Relaxed structures: Fm-3m PbS(100) on Cmcm BaZnOS(010)

4 cells of PbS(100) on 3 of BaZnOS(010), with [001] along [001]; the film is strained by +2.5% and −0.8% in the plane and +0.0% along its normal. The learned potential PET-MAD placed the film on the substrate, for up to three pairs of terminations. DFT then relaxed up to 6 Å on each side of the interface, with the rest of the substrate held and the rest of the film rigid, and the same atoms of each slab alone.

The interface (18 Ba, 18 O, 32 Pb, 50 S and 18 Zn atoms), relaxed in r2SCAN+rVV10:
136
Lattice="0 6.0943 0 -11.7958 0 0 0 0 56" pbc="T T F"
S -9.831 1.525 7.414
S -5.899 1.525 7.414
S -1.967 1.525 7.414
Zn -7.866 1.521 8.582
Zn -3.934 1.521 8.582
Zn -0.002 1.521 8.582
Ba -9.829 4.568 8.582
Ba -5.896 4.568 8.582
Ba -1.965 4.568 8.582
O -7.868 3.073 9.876
O -3.936 3.073 9.876
O -0.004 3.073 9.876
O -7.867 6.058 9.865
O -3.935 6.058 9.865
O -0.003 6.058 9.865
Ba -9.826 1.526 11.22
Ba -5.894 1.526 11.22
Ba -1.962 1.526 11.22
Zn -7.864 4.57 11.164
Zn -3.932 4.57 11.164
Zn 0 4.57 11.164
S -9.83 4.571 12.359
S -5.898 4.571 12.359
S -1.966 4.571 12.359
S -7.864 1.524 13.811
S -3.932 1.524 13.811
S 0 1.524 13.811
Ba -7.864 4.571 14.923
Ba -3.932 4.571 14.923
Ba 0 4.571 14.923
Zn -9.83 1.524 15.031
Zn -5.898 1.524 15.031
Zn -1.966 1.524 15.031
O -9.83 0 16.295
O -5.898 0 16.295
O -1.966 0 16.295
O -9.83 3.047 16.295
O -5.898 3.047 16.295
O -1.966 3.047 16.295
Zn -9.83 4.571 17.558
Zn -5.898 4.571 17.558
Zn -1.966 4.571 17.558
Ba -7.864 1.524 17.666
Ba -3.932 1.524 17.666
Ba 0 1.524 17.666
S -7.864 4.571 18.778
S -3.932 4.571 18.778
S 0 4.571 18.778
S -9.819 1.497 20.234
S -5.917 1.53 20.205
S -1.946 1.536 20.207
Ba -5.905 4.581 21.335
Ba -1.951 4.593 21.329
Zn -11.784 1.504 21.448
Zn -3.934 1.565 21.373
Ba -9.824 4.527 21.367
Zn -7.859 1.492 21.465
O -3.94 0.077 22.649
O -11.742 0.002 22.73
O -7.83 2.983 22.741
O -0.018 2.999 22.721
O -3.929 3.062 22.672
O -7.887 6.083 22.755
Zn -3.918 4.644 23.898
Ba -2.032 1.589 24.049
Zn -7.829 4.515 23.989
Zn -0.029 4.536 23.97
Ba -9.829 1.403 24.106
Ba -5.816 1.559 24.078
S -9.831 4.416 25.108
S -5.841 4.628 25.117
S -1.995 4.668 25.103
S -3.917 1.305 26.828
Pb -4.137 3.815 27.589
S -9.873 0.939 27.665
Pb -7.072 0.65 27.91
Pb -1.209 0.69 27.855
Pb -9.965 3.718 27.927
S -6.964 3.355 28.004
S -0.993 3.386 28.007
S -7.044 0.435 30.705
S -1.174 0.456 30.684
Pb -9.981 0.631 30.713
Pb -6.992 3.546 30.744
Pb -1.117 3.561 30.727
S -4.054 3.37 30.752
Pb -4.069 0.601 30.879
S -9.947 3.417 30.889
S -9.963 0.475 33.755
Pb -7.014 0.475 33.755
S -4.065 0.475 33.755
Pb -1.116 0.475 33.755
Pb -9.963 3.522 33.755
S -7.014 3.522 33.755
Pb -4.065 3.522 33.755
S -1.116 3.522 33.755
Pb -9.963 0.475 36.726
S -7.014 0.475 36.726
Pb -4.065 0.475 36.726
S -1.116 0.475 36.726
S -9.963 3.522 36.726
Pb -7.014 3.522 36.726
S -4.065 3.522 36.726
Pb -1.116 3.522 36.726
S -9.963 0.475 39.697
Pb -7.014 0.475 39.697
S -4.065 0.475 39.697
Pb -1.116 0.475 39.697
Pb -9.963 3.522 39.697
S -7.014 3.522 39.697
Pb -4.065 3.522 39.697
S -1.116 3.522 39.697
Pb -9.963 0.475 42.668
S -7.014 0.475 42.668
Pb -4.065 0.475 42.668
S -1.116 0.475 42.668
S -9.963 3.522 42.668
Pb -7.014 3.522 42.668
S -4.065 3.522 42.668
Pb -1.116 3.522 42.668
S -9.955 0.459 45.815
Pb -7.009 0.472 45.777
S -4.058 0.459 45.815
Pb -1.111 0.472 45.777
Pb -9.958 3.519 45.777
S -7.006 3.506 45.815
Pb -4.06 3.519 45.777
S -1.109 3.506 45.815
S -7.006 0.436 48.542
S -1.108 0.436 48.542
S -9.955 3.483 48.542
S -4.057 3.483 48.542
Pb -9.963 0.49 48.579
Pb -4.065 0.49 48.579
Pb -7.014 3.538 48.579
Pb -1.117 3.538 48.579

The strained slab of Fm-3m PbS(100) alone (32 Pb and 32 S atoms), relaxed in r2SCAN+rVV10:
64
Lattice="0 6.0943 0 -11.7958 0 0 0 0 34.56" pbc="T T F"
Pb -7.007 0.398 6.937
Pb -1.109 0.399 6.936
Pb -9.954 3.626 6.936
Pb -4.056 3.628 6.937
S -9.949 0.369 6.961
S -4.051 0.371 6.961
S -7.002 3.648 6.961
S -1.103 3.65 6.962
Pb -9.949 0.501 9.744
S -7 0.515 9.713
Pb -4.052 0.502 9.744
S -1.102 0.515 9.712
S -9.949 3.504 9.712
Pb -7.002 3.528 9.744
S -4.051 3.505 9.713
Pb -1.104 3.528 9.744
S -9.951 0.495 12.825
Pb -7.002 0.495 12.825
S -4.053 0.495 12.825
Pb -1.104 0.495 12.825
Pb -9.951 3.542 12.825
S -7.002 3.542 12.825
Pb -4.053 3.542 12.825
S -1.104 3.542 12.825
Pb -9.951 0.495 15.797
S -7.002 0.495 15.797
Pb -4.053 0.495 15.797
S -1.104 0.495 15.797
S -9.951 3.542 15.797
Pb -7.002 3.542 15.797
S -4.053 3.542 15.797
Pb -1.104 3.542 15.797
S -9.951 0.495 18.768
Pb -7.002 0.495 18.768
S -4.053 0.495 18.768
Pb -1.104 0.495 18.768
Pb -9.951 3.542 18.768
S -7.002 3.542 18.768
Pb -4.053 3.542 18.768
S -1.104 3.542 18.768
Pb -9.951 0.495 21.739
S -7.002 0.495 21.739
Pb -4.053 0.495 21.739
S -1.104 0.495 21.739
S -9.951 3.542 21.739
Pb -7.002 3.542 21.739
S -4.053 3.542 21.739
Pb -1.104 3.542 21.739
Pb -6.997 0.492 24.848
Pb -1.1 0.492 24.848
Pb -9.947 3.539 24.848
Pb -4.048 3.539 24.848
S -9.944 0.479 24.886
S -4.046 0.479 24.886
S -6.995 3.527 24.886
S -1.097 3.527 24.886
S -6.994 0.456 27.613
S -1.096 0.456 27.613
S -9.943 3.504 27.613
S -4.045 3.504 27.613
Pb -9.952 0.511 27.65
Pb -4.054 0.511 27.65
Pb -7.003 3.558 27.65
Pb -1.105 3.558 27.65
